Relaxed structures from a DFT study of an O vacancy near the interface of amorphous Al2O3 on amorphous InGaZn4O7

They can include metastable forms and reference structures, such as a clean host or a free molecule. Learned potentials proposed many of the starting structures, and made any amorphous part.

A reaction's end (Al52Ga11H2In11O154Zn44, charge +2), relaxed in r2SCAN:
274
Lattice="11 0 0 0 11 0 0 0 25.5228" pbc="T T T"
Al 3.646 1.375 0.034
O 5.604 4.096 0.134
Zn 3.588 4.446 0.075
O 8.57 7.726 0.147
Zn 0.563 1.338 0.282
Al 10.623 4.568 0.337
Zn 5.075 8.616 0.391
Ga 6.673 0.515 0.505
Zn 2.147 6.976 0.467
O 7.109 9.765 0.544
Zn 10.476 7.862 0.648
In 7.527 5.736 0.728
O 3.222 8.841 0.852
Zn 8.632 2.27 1.449
O 5.996 7.17 1.366
O 2.979 5.607 1.463
O 3.99 1.896 1.689
O 10.42 1.527 1.859
O 6.885 1.35 2.122
O 7.771 3.929 2.102
O 10.827 4.449 2.131
O 0.883 7.559 2.149
In 7.752 8.427 2.104
In 5.721 3.185 2.318
Zn 4.462 6.516 2.401
O 8.614 6.541 2.526
Zn 1.345 5.631 2.628
Zn 2.388 8.9 2.72
Zn 10.774 10.85 2.825
O 9.57 9.317 2.928
O 1.712 10.701 2.897
Ga 3.073 0.962 3.047
Zn 0.336 2.752 3.187
O 4.892 4.876 3.328
Zn 10.536 7.71 3.641
O 6.962 9.566 3.625
In 8.964 4.804 3.659
O 3.821 7.891 3.652
O 2.182 2.44 3.789
O 4.414 10.983 3.82
Zn 6.32 0.607 3.858
O 5.5 2.506 4.4
O 1.976 5.447 4.472
Zn 5.296 8.936 4.47
Ga 8.653 9.999 4.58
O 10.219 3.341 4.725
In 3.448 3.828 4.699
O 10.293 0.14 4.788
Zn 5.758 5.749 4.849
O 0.967 8.38 4.901
O 9.999 6.27 5.014
Zn 2.635 7.278 5.117
O 7.683 0.416 5.345
O 7.589 5.019 5.296
Zn 0.949 10.301 5.414
O 6.369 7.387 5.58
Zn 4.317 0.525 5.699
O 8.972 8.597 5.726
In 0.405 4.795 5.771
Zn 9.453 1.567 5.911
Ga 8.142 6.856 5.919
O 4.676 4.661 6.11
O 2.469 0.24 6.198
In 6.474 3.235 6.198
O 5.084 9.761 6.217
O 1.885 3.573 6.672
In 10.754 7.908 6.664
O 3.301 7.726 6.86
Zn 6.67 10.803 6.922
O 5.423 1.456 7.041
Zn 1.575 1.653 7.056
O 8.225 2.448 7.146
Zn 5.402 8.16 7.271
O 0.622 6.134 7.447
O 0.774 9.522 7.437
Zn 2.889 9.6 7.41
O 10.746 1.485 7.583
O 8.817 6.924 7.724
Zn 4.715 5.113 7.995
O 6.278 4.025 8.227
Zn 2.394 6.785 8.243
O 6.797 9.601 8.429
Zn 9.736 2.859 8.54
Ga 2.011 3.84 8.536
O 5.637 6.75 8.546
Zn 4.272 1.184 8.579
Zn 0.072 10.856 8.651
Zn 7.031 2.331 8.793
O 2.611 2.13 8.918
Zn 7.321 5.613 8.879
O 3.891 10.3 8.934
Zn 10.279 5.71 8.958
O 3.154 5.123 9.151
In 8.389 8.508 9.191
O 8.823 4.467 9.336
O 0.43 3.995 9.428
O 9.558 10.148 9.719
O 5.721 1.392 9.94
O 2.381 7.739 9.859
O 8.601 2.038 10.078
Zn 5.729 10.226 10.075
O 10.445 7.159 10.236
O 1.2 10.98 10.257
O 7.552 7.062 10.434
Zn 5.544 7.284 10.399
In 2.877 9.614 10.695
Ga 8.591 0.376 10.846
In 2.17 1.708 10.992
Ga 1.088 7.27 11.043
Ga 8.45 3.68 11.1
Zn 3.484 5.124 11.217
O 6.629 3.914 11.347
O 4.794 8.844 11.26
O 7.212 10.339 11.346
Ga 5.437 2.483 11.378
Zn 0.427 4.395 11.384
Zn 10.834 10.018 11.418
O 3.739 3.205 11.59
Zn 9.005 6.939 11.735
O 3.499 0.321 11.826
O 9.623 4.952 11.839
O 4.956 6.142 11.944
O 1.707 5.777 12.047
O 1.201 8.809 12.044
O 9.794 0.412 12.232
O 0.746 2.663 12.184
O 9.389 8.609 12.686
Zn 6.494 5.323 12.761
O 8.468 2.643 12.864
Zn 4.748 7.836 12.981
Zn 7.746 9.565 13.025
O 5.649 1.632 13.118
Ga 10.197 1.992 13.153
Al 4.14 0.531 13.424
O 8.006 6.211 13.664
Zn 0.022 8.558 13.675
Zn 9.677 5.282 13.791
O 3.021 7.508 13.872
Zn 4.289 3.288 13.959
Al 2 6.067 13.999
Ga 7.106 2.458 14.072
Zn 1.594 2.677 14.145
O 2.707 4.435 14.247
O 6.329 8.272 14.162
O 3.22 1.657 14.321
O 6.173 4.096 14.327
O 0.235 6.65 14.258
O 4.23 9.963 14.319
O 10.502 3.717 14.394
O 0.219 1.267 14.46
O 7.18 10.606 14.602
O 1.248 9.601 14.809
Al 2.866 8.899 14.92
Al 7.597 7.307 15.005
Al 5.771 9.723 15.259
Al 0.384 10.965 15.532
O 7.763 1.905 15.725
Al 8.123 0.2 15.921
O 9.066 7.807 15.901
O 9.705 10.435 15.908
O 4.374 5.705 16.038
O 1.846 6.014 16.047
O 4.55 3.261 16.115
Al 10.719 3.749 16.11
Al 2.964 4.418 16.141
Al 5.88 4.753 16.051
Al 0.195 6.702 16.082
O 1.463 3.237 16.265
O 6.939 6.362 16.358
O 5.246 0.14 16.543
O 10.084 5.405 16.604
O 3.206 8.382 16.574
O 6.345 8.902 16.737
Al 9.774 9.002 16.949
Al 4.765 1.78 17.023
O 7.356 4.146 17.004
O 0.968 0.384 17.076
O 0.369 8.224 17.062
O 9.836 2.789 17.235
Al 3.464 6.494 17.385
Al 1.552 1.931 17.482
Al 7.886 2.518 17.492
Al 8.448 5.471 17.453
O 7.657 0.095 17.67
Al 1.966 8.666 17.801
O 3.239 1.56 17.928
Al 6.401 7.502 17.869
O 3.054 4.706 17.954
Al 6.018 10.281 17.966
O 6.061 2.339 18.162
O 4.98 6.599 18.459
O 9.482 9.573 18.588
O 7.753 6.627 18.734
O 2.384 7.191 18.66
O 1.03 2.862 18.9
O 2.476 9.924 18.905
O 9.115 4.577 19.05
O 8.656 1.972 19.102
Al 10.126 3.062 19.074
H 9.9 7.081 19.119
O 5.974 8.869 19.108
Al 8.754 0.219 19.164
H 10.462 6.611 19.238
Al 3.335 0.426 19.268
O 5.082 0.18 19.351
Al 2.387 4.064 19.422
Al 5.59 3.028 19.686
O 3.805 3.045 20.133
O 6.304 4.634 20.067
O 1.056 5.207 20.096
Al 7.954 5.407 20.051
Al 5.088 5.941 20.079
Al 10.358 9.38 20.083
O 0.775 8.402 20.228
O 10.446 0.164 20.315
Al 1.965 6.79 20.336
O 7.678 10.86 20.541
Al 5.066 8.682 20.593
O 3.493 5.605 20.677
Al 1.974 9.63 20.652
O 2.539 0.313 20.881
Al 6.053 0.371 20.9
O 10.491 2.973 20.916
O 3.278 8.444 21.087
O 5.813 2.085 21.168
O 5.778 7.159 21.195
O 9.232 8.982 21.321
Al 0.475 4.303 21.485
Al 10.711 1.378 21.657
O 8.579 5.831 21.678
O 5.28 9.998 21.703
Al 4.181 2.617 21.889
O 2.11 3.752 22.101
O 1.829 6.66 22.174
Al 9.028 7.492 22.192
Al 8.393 10.459 22.172
O 1.01 9.953 22.446
O 9.218 1.087 22.516
Al 3.231 5.318 22.551
Al 2.324 0.326 22.701
O 4.661 4.087 22.809
O 3.929 1.16 22.867
O 1.028 1.584 22.928
O 10.65 4.897 22.948
Al 2.981 8.032 22.894
O 6.854 0.304 23.019
O 7.603 8.004 23.002
Al 5.983 7.226 23.069
O 7.554 3.417 23.226
O 4.225 6.789 23.234
O 10.451 7.56 23.225
Al 8.742 4.83 23.317
Al 5.082 10.543 23.444
Al 7.913 1.698 23.511
Al 10.772 9.29 23.621
O 3.288 9.809 23.564
Al 0.764 6.343 23.683
Al 1.64 3.255 23.835
O 9.078 9.874 23.779
Al 6.045 4.214 23.921
O 6.821 5.79 23.879
O 2.216 5.1 24.115
O 5.75 8.843 24.127
O 1.891 7.872 24.301
Al 7.75 8.905 24.567
O 3.062 2.795 24.787
O 5.063 0.402 25.114
O 0.377 3.151 25.118
O 9.01 4.739 25.11
Al 2.162 9.58 25.123
O 7.983 1.562 25.245
O 0.331 9.535 25.298
O 2.186 0.371 25.406
O 0.267 6.153 25.437

A reaction's end (Al52Ga11H2In11O154Zn44, charge +2), relaxed in HSE06:
274
Lattice="11 0 0 0 11 0 0 0 25.5228" pbc="T T T"
O 2.199 0.338 0.003
Al 3.645 1.357 0.064
O 5.557 3.906 0.147
Zn 3.602 4.396 0.064
Zn 0.587 1.375 0.22
O 8.592 7.777 0.171
Al 10.673 4.608 0.293
Zn 2.226 6.96 0.327
Zn 5.096 8.637 0.372
Ga 6.664 0.522 0.467
O 7.046 9.755 0.543
Zn 10.523 7.893 0.56
In 7.587 5.818 0.66
O 3.209 8.819 0.774
Zn 8.641 2.291 1.399
O 3.007 5.629 1.411
O 6.026 7.203 1.383
O 3.995 1.878 1.708
O 10.446 1.557 1.828
O 7.796 3.98 2.04
O 6.903 1.362 2.08
O 10.871 4.491 2.076
O 0.875 7.588 2.098
In 7.757 8.456 2.108
In 5.753 3.198 2.275
Zn 4.48 6.529 2.372
O 8.658 6.581 2.523
Zn 1.373 5.686 2.565
Zn 2.375 8.895 2.638
Zn 10.745 10.9 2.816
O 9.556 9.351 2.95
O 1.705 10.689 3.031
Ga 3.075 0.965 3.056
Zn 0.347 2.817 3.148
O 4.898 4.882 3.301
In 8.949 4.834 3.631
Zn 10.52 7.707 3.568
O 3.816 7.908 3.621
O 6.971 9.569 3.639
O 4.439 0.012 3.822
Zn 6.353 0.634 3.83
O 2.197 2.465 3.781
O 5.578 2.53 4.364
O 1.962 5.47 4.439
Zn 5.282 8.966 4.448
In 3.447 3.881 4.622
Ga 8.662 9.992 4.603
O 10.229 3.423 4.674
O 10.288 0.152 4.793
Zn 5.772 5.735 4.84
O 0.967 8.384 4.848
O 9.974 6.32 5.022
Zn 2.642 7.3 5.09
Zn 1.033 10.334 5.248
O 7.595 5.026 5.28
O 7.681 0.4 5.361
O 6.371 7.382 5.577
Zn 4.318 0.546 5.688
In 0.39 4.856 5.749
O 8.952 8.623 5.806
Zn 9.427 1.538 5.933
Ga 8.143 6.859 5.932
O 4.653 4.644 6.075
O 2.463 0.294 6.172
In 6.469 3.233 6.179
O 5.021 9.743 6.22
In 10.785 7.956 6.583
O 1.814 3.63 6.686
O 3.269 7.697 6.869
Zn 6.63 10.775 6.902
O 5.42 1.455 7.035
Zn 1.546 1.705 7.008
O 8.21 2.468 7.142
Zn 5.386 8.118 7.243
Zn 2.914 9.619 7.333
O 0.821 9.513 7.399
O 0.54 6.191 7.459
O 10.731 1.499 7.582
O 8.715 6.876 7.765
Zn 4.672 5.117 7.964
O 6.237 4.022 8.193
Zn 2.317 6.835 8.276
O 6.789 9.581 8.412
Zn 9.711 2.875 8.538
Ga 1.966 3.872 8.537
Zn 4.248 1.21 8.565
O 5.604 6.735 8.56
Zn 0.072 10.834 8.56
Zn 6.998 2.351 8.789
Zn 7.294 5.602 8.837
O 2.586 2.165 8.906
O 3.88 10.31 8.904
Zn 10.205 5.751 8.997
O 3.11 5.161 9.137
In 8.345 8.475 9.19
O 0.39 4.044 9.426
O 8.771 4.449 9.371
O 9.568 10.107 9.659
O 5.701 1.369 9.937
O 2.206 7.782 9.908
Zn 5.696 10.197 10.021
O 8.59 2.004 10.077
O 1.235 10.988 10.181
O 10.304 7.139 10.395
Zn 5.528 7.243 10.421
O 7.512 7.086 10.477
In 2.877 9.609 10.629
Ga 8.571 0.317 10.751
In 2.176 1.711 10.976
Ga 8.42 3.635 11.113
Ga 0.977 7.263 11.134
Zn 3.44 5.104 11.218
O 4.742 8.819 11.228
Zn 10.92 10.121 11.301
O 7.221 10.255 11.259
Ga 5.398 2.429 11.394
O 6.603 3.835 11.361
Zn 0.397 4.348 11.391
O 3.706 3.175 11.528
O 3.433 0.274 11.827
O 9.6 4.863 11.867
Zn 8.857 6.885 11.857
O 4.911 6.117 11.964
O 0.658 2.568 12.127
O 1.664 5.759 12.061
O 0.957 8.792 12.138
O 9.686 0.238 12.224
Zn 6.391 5.203 12.779
O 8.451 2.544 12.894
Zn 4.716 7.838 12.985
Zn 7.645 9.717 13.022
O 5.599 1.577 13.125
Ga 10.151 1.843 13.095
Al 4.062 0.52 13.425
O 8.962 8.33 13.414
O 7.946 6.021 13.634
Zn 9.678 5.169 13.798
Zn 10.87 8.554 13.76
O 2.976 7.54 13.862
Al 2 6.066 14.015
Ga 7.094 2.342 14.119
Zn 4.265 3.236 14.054
O 6.281 8.363 14.114
Zn 1.49 2.69 14.172
O 2.702 4.433 14.245
O 3.121 1.668 14.255
O 0.222 6.623 14.294
O 0.156 1.173 14.409
O 6.16 3.987 14.352
O 4.178 10 14.373
O 10.559 3.675 14.463
O 7.144 10.719 14.638
Al 7.726 7.437 14.705
Al 2.821 8.91 14.944
O 1.185 9.573 14.89
Al 5.749 9.77 15.277
Al 0.319 10.955 15.574
O 7.834 1.921 15.796
O 9.648 10.319 15.927
Al 8.099 0.195 16.017
Al 5.921 4.795 16.015
O 4.383 5.686 16.014
O 1.903 6.027 16.04
O 4.543 3.236 16.145
Al 2.992 4.415 16.149
O 6.865 6.451 16.12
Al 0.269 6.665 16.107
O 8.992 7.581 16.111
Al 10.759 3.763 16.178
O 1.498 3.255 16.289
O 5.311 0.177 16.584
O 3.193 8.41 16.591
O 10.152 5.404 16.653
O 6.377 8.957 16.733
O 7.49 4.302 16.98
Al 8.396 5.881 16.982
Al 9.733 8.915 16.986
O 0.827 0.538 17.076
Al 4.819 1.795 17.1
O 0.339 8.164 17.106
O 9.883 2.856 17.336
Al 3.488 6.491 17.373
Al 1.615 1.972 17.517
Al 7.994 2.647 17.505
O 7.729 0.05 17.758
Al 6.391 7.538 17.816
Al 1.942 8.653 17.826
O 3.272 1.509 17.937
O 3.084 4.729 17.942
Al 6.073 10.294 18.007
O 6.167 2.41 18.146
O 5.032 6.575 18.42
O 7.841 6.627 18.571
O 2.419 7.196 18.636
O 9.44 9.422 18.638
O 2.192 10.036 18.843
O 1.128 2.904 18.94
O 8.721 1.979 19.141
O 5.974 8.849 19.1
Al 8.89 0.179 19.238
Al 10.27 2.92 19.165
Al 3.307 0.342 19.267
O 5.071 0.173 19.354
O 9.495 4.645 19.378
H 10.287 5.223 19.397
Al 2.499 4.168 19.472
Al 5.704 3.065 19.686
O 6.437 4.677 19.991
Al 8.051 5.523 20.018
Al 9.994 8.467 19.97
O 3.927 3.103 20.097
O 1.082 5.273 20.077
Al 5.148 5.934 20.058
O 10.616 0.227 20.232
O 0.705 8.404 20.181
H 9.595 6.941 20.294
Al 2.046 6.955 20.344
Al 1.133 10.148 20.398
O 7.715 10.872 20.54
O 3.539 5.572 20.627
Al 5.039 8.643 20.587
O 2.391 0.406 20.799
Al 6.078 0.372 20.905
O 10.622 2.905 20.988
O 3.311 8.329 20.986
O 5.899 2.104 21.144
O 5.845 7.136 21.18
O 9.218 9.033 21.413
Al 0.578 4.297 21.453
Al 10.8 1.314 21.74
O 5.291 9.98 21.672
Al 4.249 2.648 21.843
O 8.454 5.724 21.803
O 2.199 3.753 22.06
O 1.842 6.634 22.135
Al 8.996 7.422 22.184
Al 8.391 10.479 22.174
O 0.795 10.17 22.359
O 9.245 1.085 22.514
Al 3.272 5.333 22.524
Al 2.353 0.328 22.593
O 3.972 1.145 22.735
O 4.714 4.095 22.803
Al 2.979 8.064 22.757
O 10.726 4.883 22.898
O 6.842 0.336 22.967
O 1.11 1.614 22.998
Al 5.958 7.214 23.096
O 7.607 7.907 23.069
O 4.204 6.822 23.177
O 10.45 7.564 23.18
O 7.581 3.432 23.274
Al 8.899 4.707 23.261
Al 5.064 10.567 23.39
Al 7.914 1.697 23.487
Al 10.691 9.325 23.534
O 3.209 9.865 23.468
Al 0.791 6.375 23.62
Al 1.689 3.257 23.804
O 9.003 9.894 23.801
Al 6.052 4.206 23.978
O 2.264 5.096 24.088
O 6.604 5.847 24.131
O 5.724 8.879 24.083
O 1.899 7.91 24.193
Al 7.72 8.896 24.565
O 3.066 2.746 24.771
O 5.053 0.414 25.069
O 0.404 3.188 25.08
O 9.067 4.788 25.05
Al 2.142 9.59 25.051
O 7.999 1.532 25.215
O 0.319 9.552 25.192
O 0.32 6.184 25.377

A reaction's end (Al52Ga11H2In11O154Zn44, charge +2), relaxed in HSE06:
274
Lattice="11 0 0 0 11 0 0 0 25.5228" pbc="T T T"
O 5.608 4.096 0.116
Zn 3.592 4.44 0.053
O 8.575 7.728 0.138
Zn 0.564 1.34 0.243
Al 10.629 4.573 0.303
Zn 2.143 6.98 0.439
Zn 5.086 8.61 0.361
Ga 6.674 0.504 0.478
O 7.102 9.752 0.516
Zn 10.488 7.869 0.615
In 7.541 5.733 0.728
O 3.226 8.837 0.809
O 6.004 7.162 1.339
Zn 8.636 2.255 1.426
O 2.983 5.614 1.431
O 4 1.884 1.645
O 10.434 1.523 1.835
O 6.881 1.341 2.09
O 7.784 3.922 2.089
O 10.842 4.454 2.092
O 0.884 7.561 2.133
In 7.757 8.424 2.075
In 5.74 3.178 2.289
Zn 4.462 6.516 2.375
O 8.581 6.53 2.517
Zn 1.353 5.635 2.602
Zn 2.4 8.912 2.674
O 1.726 10.714 2.837
Zn 10.784 10.851 2.817
O 9.566 9.317 2.904
Ga 3.079 0.971 3.008
Zn 0.34 2.767 3.156
O 4.897 4.869 3.29
In 8.963 4.804 3.647
Zn 10.541 7.722 3.631
O 3.817 7.894 3.63
O 6.963 9.555 3.587
O 4.406 0.017 3.822
Zn 6.311 0.623 3.847
O 2.203 2.455 3.756
O 5.552 2.532 4.362
Zn 5.318 8.913 4.449
O 1.985 5.441 4.454
In 3.463 3.84 4.639
Ga 8.639 9.982 4.55
O 10.228 3.358 4.692
O 10.274 0.125 4.772
Zn 5.773 5.703 4.831
O 0.951 8.375 4.91
O 10.012 6.255 4.988
Zn 2.628 7.295 5.098
O 7.676 0.389 5.329
O 7.602 5.017 5.288
Zn 0.894 10.28 5.455
O 6.347 7.36 5.559
Zn 4.253 0.454 5.71
In 0.415 4.792 5.742
O 8.965 8.566 5.674
Zn 9.423 1.533 5.916
Ga 8.119 6.848 5.895
O 4.662 4.63 6.082
O 2.414 0.21 6.234
In 6.451 3.203 6.193
O 5.095 9.734 6.19
In 10.722 7.869 6.641
O 1.842 3.57 6.689
O 3.261 7.724 6.865
Zn 6.636 10.804 6.905
O 5.371 1.443 7.009
Zn 1.549 1.66 7.069
O 8.188 2.421 7.141
Zn 5.348 8.133 7.243
O 0.59 6.116 7.433
O 0.703 9.481 7.447
Zn 2.805 9.576 7.459
O 10.716 1.458 7.586
O 8.793 6.942 7.702
Zn 4.705 5.108 7.972
O 6.269 4.026 8.198
Zn 2.354 6.771 8.248
O 6.781 9.635 8.441
Zn 9.71 2.836 8.544
Ga 1.988 3.834 8.545
O 5.628 6.745 8.536
Zn 4.252 1.175 8.575
Zn 0.038 10.832 8.665
Zn 7.012 2.35 8.809
O 2.586 2.125 8.928
Zn 7.318 5.61 8.856
O 3.856 10.294 8.935
Zn 10.276 5.692 8.975
O 3.143 5.114 9.133
In 8.344 8.513 9.151
O 8.806 4.456 9.336
O 0.417 3.991 9.446
O 9.523 10.119 9.726
O 5.695 1.399 9.936
O 2.368 7.742 9.857
O 8.582 2.03 10.087
Zn 5.72 10.235 10.091
O 10.47 7.12 10.261
O 1.188 10.961 10.258
O 7.557 7.077 10.41
Zn 5.543 7.275 10.396
In 2.868 9.608 10.7
Ga 8.582 0.367 10.85
In 2.155 1.687 10.993
Ga 8.44 3.67 11.108
Ga 1.105 7.256 11.062
Zn 3.487 5.104 11.225
O 4.78 8.836 11.25
Ga 5.419 2.467 11.391
O 6.623 3.887 11.366
Zn 0.416 4.385 11.407
Zn 10.815 9.983 11.411
O 7.19 10.374 11.378
O 3.724 3.185 11.574
Zn 9.009 6.943 11.716
O 3.481 0.31 11.834
O 9.605 4.936 11.849
O 4.961 6.137 11.941
O 1.714 5.763 12.06
O 1.203 8.799 12.05
O 9.801 0.406 12.213
O 0.742 2.642 12.183
O 9.395 8.606 12.688
Zn 6.487 5.306 12.776
O 8.472 2.627 12.883
Zn 4.739 7.835 12.977
Zn 7.749 9.563 13.03
O 5.632 1.628 13.132
Ga 10.197 1.968 13.149
Al 4.123 0.525 13.43
O 7.997 6.21 13.675
Zn 0.03 8.546 13.686
Zn 9.67 5.28 13.801
O 3.018 7.507 13.885
Zn 4.286 3.266 13.998
Al 2.007 6.061 14.02
Ga 7.104 2.44 14.082
Zn 1.578 2.677 14.156
O 6.326 8.275 14.159
O 3.202 1.649 14.319
O 6.171 4.076 14.34
O 2.711 4.43 14.263
O 0.244 6.647 14.277
O 4.223 9.961 14.33
O 10.522 3.726 14.399
O 0.2 1.262 14.473
O 7.184 10.601 14.614
O 1.245 9.603 14.827
Al 2.86 8.897 14.933
Al 7.585 7.307 15.011
Al 5.77 9.723 15.258
Al 0.381 10.968 15.549
O 7.763 1.892 15.738
Al 8.12 0.188 15.938
O 9.043 7.812 15.913
O 9.706 10.43 15.922
O 4.372 5.689 16.045
O 4.55 3.248 16.13
Al 10.728 3.756 16.113
Al 5.878 4.742 16.057
O 1.852 6.006 16.058
Al 0.207 6.692 16.095
Al 2.967 4.409 16.155
O 1.466 3.237 16.276
O 6.927 6.354 16.356
O 5.252 0.139 16.547
O 10.082 5.409 16.606
O 3.194 8.37 16.58
O 6.327 8.892 16.733
Al 4.775 1.771 17.043
O 7.358 4.144 16.996
Al 9.77 8.993 16.954
O 0.966 0.397 17.085
O 0.361 8.208 17.073
O 9.839 2.805 17.233
Al 8.445 5.469 17.449
Al 3.458 6.485 17.384
Al 1.558 1.937 17.494
Al 7.899 2.527 17.489
O 7.657 0.067 17.677
Al 1.96 8.652 17.809
O 3.243 1.554 17.936
Al 6.392 7.493 17.861
O 3.057 4.699 17.963
Al 6.02 10.27 17.962
O 6.073 2.341 18.168
O 4.973 6.599 18.456
O 9.495 9.572 18.59
O 7.744 6.617 18.723
O 2.382 7.179 18.658
O 1.033 2.867 18.906
O 2.482 9.914 18.9
O 9.105 4.573 19.043
O 8.67 1.959 19.082
Al 10.128 3.064 19.068
O 5.977 8.86 19.1
Al 8.76 0.21 19.159
H 9.776 7.1 19.249
O 5.089 0.173 19.342
Al 3.343 0.41 19.263
Al 2.39 4.067 19.435
H 10.392 6.707 19.392
Al 5.589 3.025 19.686
Al 7.946 5.403 20.041
O 3.81 3.043 20.136
O 6.298 4.631 20.061
O 1.05 5.21 20.09
Al 5.084 5.936 20.07
Al 10.369 9.384 20.083
O 0.786 8.406 20.214
O 10.446 0.165 20.313
Al 1.968 6.783 20.328
O 7.686 10.857 20.534
Al 5.071 8.676 20.58
Al 1.987 9.624 20.649
O 3.491 5.593 20.665
O 2.552 0.302 20.873
Al 6.062 0.364 20.891
O 10.484 2.976 20.907
O 3.287 8.432 21.072
O 5.816 2.076 21.161
O 5.778 7.153 21.181
O 9.243 8.985 21.318
Al 0.464 4.308 21.475
Al 10.71 1.381 21.643
O 8.573 5.83 21.663
O 5.284 9.994 21.684
Al 4.191 2.606 21.883
O 2.099 3.758 22.081
O 1.835 6.655 22.157
Al 9.033 7.488 22.174
Al 8.404 10.46 22.16
O 1.017 9.952 22.429
O 9.223 1.085 22.51
Al 3.227 5.309 22.535
Al 2.325 0.323 22.691
O 4.658 4.075 22.803
O 3.928 1.155 22.862
O 1.031 1.584 22.9
O 10.64 4.905 22.933
Al 2.993 8.019 22.873
O 6.859 0.298 22.997
Al 5.99 7.216 23.047
O 7.611 7.99 22.989
O 7.553 3.411 23.221
O 4.232 6.774 23.215
O 10.457 7.557 23.2
Al 8.72 4.842 23.307
Al 5.086 10.528 23.422
Al 7.912 1.693 23.493
O 3.298 9.795 23.534
Al 10.777 9.283 23.591
Al 0.766 6.339 23.658
Al 1.639 3.258 23.809
O 6.832 5.778 23.849
O 9.082 9.866 23.764
Al 6.046 4.21 23.908
O 2.215 5.098 24.094
O 5.755 8.831 24.095
O 1.895 7.868 24.269
Al 7.756 8.894 24.546
O 3.049 2.793 24.77
O 5.067 0.389 25.087
O 0.372 3.154 25.084
O 9.007 4.75 25.096
Al 2.167 9.574 25.08
O 7.982 1.549 25.223
O 2.186 0.367 25.342
O 0.339 9.528 25.263
O 0.272 6.158 25.41
Al 3.648 1.366 25.51
